Relaxed surfaces of CaSr2F6 (P3112)

Miller indices refer to the conventional cell with roughly a = 6.9 Å, c = 9.8 Å. A slab's termination, or an adsorbate's site, needn't be the most stable one. Unless it was free, the lattice is the bulk crystal's, which may come from another functional.

A (0001) slab (6 Ca, 36 F and 12 Sr atoms), relaxed in r2SCAN+rVV10:
54
Lattice="6.9157 0 0 -3.4579 5.9892 0 0 0 33.4552" pbc="T T F"
F -0.055 1.222 7.763
F 3.402 3.442 7.762
F 0.119 5.326 7.758
Sr 2.301 1.322 8.522
Sr -1.158 3.342 8.521
Ca 2.32 5.325 8.645
F 4.634 1.296 9.372
F 1.176 3.366 9.371
F -2.346 5.328 9.441
F 2.265 1.272 11
F -1.19 3.388 10.995
F 2.367 5.328 10.976
Sr 4.619 1.333 11.823
Sr 1.142 3.318 11.823
Ca -2.315 5.337 11.818
F 3.491 3.4 12.618
F -0.077 5.325 12.62
F 0.03 1.264 12.678
F -2.341 5.379 14.238
F 4.687 1.324 14.298
F 1.116 3.258 14.294
Ca 0.001 1.302 15.093
Sr 3.459 3.343 15.093
Sr 0.002 5.318 15.093
F 2.231 1.323 15.889
F -1.115 3.26 15.893
F 2.346 5.379 15.95
F -0.027 1.268 17.506
F 3.427 3.395 17.566
F 0.077 5.325 17.562
Sr 2.292 1.322 18.362
Sr -1.147 3.329 18.363
Ca 2.331 5.337 18.362
F 4.654 1.268 19.158
F 1.195 3.393 19.162
F -2.371 5.327 19.218
F 2.259 1.266 20.837
F -1.192 3.394 20.835
F 2.378 5.331 20.777
Sr 4.613 1.323 21.632
Sr 1.156 3.341 21.633
Ca -2.322 5.326 21.637
F 0.028 1.275 22.479
F 3.488 3.391 22.456
F -0.071 5.325 22.46
F -2.329 5.357 24.015
F 4.652 1.328 24.083
F 1.131 3.288 24.084
Ca 0.006 1.318 24.81
Sr 3.464 3.335 24.933
Sr -0.015 5.321 24.934
F 2.178 1.322 25.693
F -1.095 3.223 25.697
F 2.372 5.426 25.692

A (2-1-11) slab (12 Ca, 72 F and 24 Sr atoms), relaxed in r2SCAN+rVV10:
108
Lattice="11.9784 0 0 5.9892 10.3976 0 0 0 26.9696" pbc="T T F"
F 11.315 2.7 7.734
F 13.311 6.17 7.725
F 3.445 2.648 7.8
F 7.217 2.764 7.839
F 9.19 6.113 7.801
F 7.202 9.571 7.816
F 15.428 9.579 7.803
F 11.315 9.762 7.777
F 5.428 6.216 7.863
Sr 1.334 1.532 8.578
Sr 9.307 1.544 8.551
Ca 5.339 1.579 8.647
Sr 3.369 5.009 8.554
Sr 11.291 5.019 8.577
Sr 9.294 8.475 8.555
Sr 13.317 8.498 8.553
Ca 7.288 5.02 8.66
Ca 5.342 8.472 8.689
F 3.366 0.409 9.398
F 7.284 0.431 9.391
F 5.368 3.857 9.421
F 9.25 3.876 9.397
F 7.276 7.31 9.431
F 11.304 7.33 9.447
F 15.37 7.346 9.401
F 11.318 0.35 9.484
F 13.313 3.853 9.459
F 9.376 1.523 11.03
F 1.278 1.585 11.046
F 5.328 1.561 10.975
F 3.262 4.989 11.034
F 7.317 5.022 10.988
F 11.366 5.047 11.046
F 5.325 8.543 11.011
F 9.385 8.452 11.035
F 13.245 8.452 11.029
Sr 3.329 0.395 11.847
Ca 11.322 0.416 11.818
Ca 13.288 3.866 11.821
Sr 7.317 0.393 11.872
Sr 5.314 3.87 11.881
Sr 9.334 3.859 11.852
Sr 7.321 7.337 11.861
Ca 11.324 7.331 11.851
Sr 15.298 7.324 11.855
F 3.258 2.74 12.64
F 11.373 2.687 12.596
F 9.4 6.21 12.645
F 13.237 6.152 12.614
F 7.262 9.684 12.626
F 15.361 9.674 12.637
F 11.323 9.575 12.718
F 7.314 2.701 12.764
F 5.32 6.17 12.757
F 11.309 0.411 14.212
F 13.303 3.88 14.206
F 3.411 0.371 14.325
F 9.247 3.84 14.33
F 7.262 7.294 14.344
F 15.361 7.305 14.333
F 11.323 7.403 14.252
F 7.248 0.429 14.356
F 5.383 3.893 14.373
Sr 3.344 2.722 15.117
Ca 7.299 2.714 15.149
Sr 11.304 2.711 15.089
Sr 9.318 6.186 15.123
Sr 13.306 6.188 15.098
Sr 7.321 9.641 15.108
Ca 11.324 9.647 15.119
Sr 15.298 9.655 15.114
Ca 5.333 6.164 15.151
F 5.377 1.534 15.923
F 9.251 1.592 15.935
F 7.267 4.995 15.924
F 3.387 5.057 15.939
F 9.385 8.526 15.935
F 13.245 8.526 15.94
F 1.327 1.558 15.982
F 11.317 5.02 15.995
F 5.325 8.435 15.959
F 7.324 2.727 17.51
F 11.357 2.724 17.549
F 5.329 6.231 17.485
F 11.304 9.648 17.522
F 7.276 9.668 17.539
F 3.261 2.705 17.572
F 13.273 6.149 17.578
F 9.355 6.171 17.572
F 15.37 9.632 17.569
Ca 1.299 1.561 18.309
Ca 11.329 5.001 18.322
Ca 5.342 8.506 18.281
Sr 5.302 1.561 18.392
Sr 9.358 1.571 18.416
Sr 3.318 5.036 18.419
Sr 7.323 5.049 18.391
Sr 9.294 8.503 18.414
Sr 13.317 8.48 18.417
F 11.417 0.365 19.106
F 13.206 3.817 19.13
F 7.321 0.41 19.244
F 3.2 0.468 19.168
F 5.326 3.88 19.236
F 9.434 3.933 19.17
F 11.315 7.216 19.192
F 7.202 7.407 19.153
F 15.428 7.399 19.167

A (2-1-12) slab (12 Ca, 72 F and 24 Sr atoms), relaxed in r2SCAN+rVV10:
108
Lattice="11.9784 0 0 0 11.9992 0 0 0 26.8459" pbc="T T F"
F 5.324 3.461 7.707
F 9.442 3.472 7.771
F 1.221 3.586 7.878
Sr 7.359 2.145 8.322
Sr 3.28 2.177 8.311
Ca 11.328 2.271 8.477
F 1.209 0.947 8.608
F 9.452 0.929 8.623
F 5.319 0.849 8.69
F 3.199 6.632 8.719
F 7.318 6.705 8.654
F 11.415 6.743 8.827
Sr 5.302 5.402 9.208
Sr 9.355 5.439 9.21
Ca 1.299 5.422 9.325
F 5.317 9.996 9.643
F 7.328 4.046 9.749
F 3.264 4.09 9.715
F 9.451 9.849 9.655
F 1.207 9.851 9.674
F 11.35 4.106 9.769
Sr 3.297 8.663 10.102
Sr 7.333 8.684 10.096
Ca 11.331 8.63 10.257
F 3.357 1.345 10.562
F 7.292 1.385 10.581
F 11.323 1.435 10.585
F 1.285 7.303 10.679
F 5.314 7.324 10.676
F 9.381 7.359 10.674
Ca 5.33 0 10.89
Sr 1.302 11.968 10.942
Sr 9.348 11.972 10.915
F 3.362 10.734 11.439
F 7.282 10.747 11.425
F 1.329 4.702 11.552
F 5.379 4.71 11.586
F 9.25 4.662 11.579
F 11.322 10.606 11.572
Ca 7.306 3.37 12.035
Sr 3.341 3.351 12.069
Sr 11.305 3.364 12.131
F 5.391 2.015 12.352
F 9.243 2.039 12.425
F 3.377 7.979 12.473
F 7.267 7.973 12.46
F 11.321 8.075 12.518
F 1.328 1.966 12.55
Sr 1.336 6.676 13.042
Ca 5.335 6.665 12.974
Sr 9.306 6.665 13.029
F 5.319 11.376 13.243
F 7.249 5.34 13.43
F 9.399 11.32 13.367
F 1.26 11.365 13.416
F 3.41 5.385 13.479
F 11.308 5.329 13.603
Sr 3.317 10.04 13.817
Sr 7.325 10.029 13.804
Ca 11.324 10.04 13.872
F 7.318 2.74 14.296
F 5.332 8.63 14.328
F 3.254 2.667 14.421
F 1.278 8.732 14.385
F 9.366 8.726 14.372
F 11.38 2.691 14.494
Sr 5.315 1.341 14.714
Ca 1.317 1.335 14.811
Sr 9.33 1.355 14.776
F 3.261 0.044 15.267
F 7.318 0.004 15.293
F 5.333 6.099 15.273
F 11.368 11.995 15.26
F 1.293 5.958 15.421
F 9.352 5.971 15.407
Sr 3.358 4.733 15.931
Sr 7.292 4.737 15.903
Ca 11.319 4.706 15.956
F 3.392 9.346 16.172
F 7.274 9.402 16.167
F 11.303 9.381 16.17
F 1.303 3.321 16.265
F 5.334 3.27 16.261
F 9.347 3.36 16.284
Ca 5.342 8.075 16.589
Sr 1.343 8.02 16.749
Sr 9.287 8.042 16.744
F 5.36 0.599 17.077
F 9.253 0.616 17.131
F 1.339 0.66 17.097
F 11.306 6.709 17.203
F 3.462 6.856 17.191
F 7.196 6.854 17.172
Ca 7.288 11.283 17.521
Sr 3.365 11.266 17.636
Sr 11.291 11.303 17.638
F 5.426 9.962 18.019
F 9.188 10.073 18.126
F 3.463 3.777 18.223
F 7.198 3.759 18.238
F 11.308 3.857 18.156
F 1.329 10 18.192
Ca 5.339 2.434 18.369
Sr 9.269 2.529 18.535
Sr 1.37 2.56 18.523
F 7.21 1.119 18.968
F 3.453 1.234 19.075
F 11.313 1.245 19.138
